Relaxed point defects in Mg5O4F2 (P-3m1)

Each is one defect in a periodic cell, named by the atoms that it adds and removes. Nearby atoms may have rearranged, and its site needn't be the most stable one. Unless it was free, the lattice is the bulk crystal's, which may come from another functional.

F in place of one O atom (F19Mg45O35, charge -1), loosely relaxed in r2SCAN+rVV10:
99
Lattice="8.9608 0 0 4.4804 7.7603 0 0 0 13.8697" pbc="T T T"
Mg 8.961 5.173 0.005
O 8.961 1.765 1.124
O 6.01 6.877 1.124
O 11.912 6.876 1.123
O 2.996 1.729 1.157
O 5.963 1.728 1.156
O 4.479 4.299 1.156
O 7.467 4.311 1.175
O 10.455 4.31 1.176
O 8.96 6.898 1.176
Mg 1.561 0.901 2.37
Mg 4.48 0.854 2.389
Mg 7.398 0.902 2.368
Mg 8.961 3.418 2.429
Mg 2.98 3.451 2.388
Mg 5.981 3.452 2.387
Mg 4.481 5.954 2.366
Mg 7.441 6.05 2.428
Mg 10.48 6.05 2.429
F 4.478 7.757 2.959
O 2.99 0.013 3.595
O 5.97 0.014 3.593
O 1.508 2.583 3.593
O 4.48 2.586 3.56
O 7.449 2.585 3.587
O 2.998 5.161 3.592
O 5.963 5.159 3.587
O 8.961 5.173 3.591
Mg 3.002 1.733 4.782
Mg 5.96 1.733 4.78
Mg 4.481 4.293 4.779
Mg 7.459 4.306 4.79
Mg 10.463 4.306 4.793
Mg 8.961 6.908 4.794
Mg 8.964 1.619 5.204
Mg 5.887 6.952 5.198
Mg 12.037 6.95 5.198
F 4.482 0.865 5.737
F 2.99 3.448 5.737
F 5.973 3.448 5.734
F 8.96 3.487 5.781
F 7.501 6.014 5.781
F 10.421 6.015 5.782
F 1.772 1.022 6.05
F 7.193 1.024 6.043
F 4.484 5.719 6.039
F 3.02 1.743 8.142
F 5.942 1.743 8.141
F 8.96 1.743 8.083
F 4.48 4.275 8.141
F 7.464 4.309 8.095
F 10.456 4.309 8.095
F 5.989 6.888 8.083
F 8.96 6.901 8.095
F 11.932 6.889 8.082
Mg 1.501 0.867 9
Mg 4.48 0.859 9.047
Mg 7.459 0.866 9.002
Mg 2.984 3.45 9.047
Mg 5.976 3.45 9.047
Mg 8.96 3.455 9.029
Mg 4.48 6.027 9.002
Mg 7.472 6.032 9.028
Mg 10.449 6.032 9.028
O 0 0 10.211
O 7.472 2.588 10.236
O 10.449 2.588 10.236
O 5.977 5.176 10.235
O 8.961 5.174 10.228
O 11.944 5.176 10.235
O 7.466 7.755 10.235
O 10.455 7.755 10.236
O 4.48 2.587 10.27
Mg 2.985 1.723 11.441
Mg 5.975 1.723 11.442
Mg 8.961 1.721 11.435
Mg 4.48 4.313 11.443
Mg 7.471 4.313 11.441
Mg 10.449 4.313 11.442
Mg 5.971 6.899 11.435
Mg 8.96 6.893 11.442
Mg 11.951 6.899 11.435
O 1.496 0.863 12.625
O 4.48 0.858 12.635
O 7.464 0.863 12.625
O 2.983 3.45 12.635
O 5.978 3.45 12.634
O 8.96 3.457 12.625
O 4.481 6.033 12.625
O 7.474 6.03 12.625
O 10.447 6.031 12.624
Mg 4.48 2.586 13.844
Mg 7.474 2.596 13.843
Mg 10.447 2.597 13.843
Mg 5.986 5.173 13.843
Mg 11.934 5.173 13.842
Mg 7.473 7.748 13.843
Mg 10.448 7.748 13.843
Mg 0 0 13.866
